Relaxed surfaces of NaInGe (P4/nmm)

Miller indices refer to the conventional cell with roughly a = 4.4 Å, c = 7.5 Å. A slab's termination, or an adsorbate's site, needn't be the most stable one. Unless it was free, the lattice is the bulk crystal's, which may come from another functional.

A (001) slab (4 Ge, 4 In and 4 Na atoms), relaxed in r2SCAN:
12
Lattice="4.4891 0 0 0 4.4891 0 0 0 27.6576" pbc="T T F"
Na 1.122 1.122 7.508
Ge 3.367 3.367 8.291
In 3.367 1.122 10.086
In 1.122 3.367 10.086
Ge 1.122 1.122 11.837
Na 3.367 3.367 12.755
Na 1.122 1.122 14.903
Ge 3.367 3.367 15.821
In 3.367 1.122 17.572
In 1.122 3.367 17.572
Ge 1.122 1.122 19.367
Na 3.367 3.367 20.15
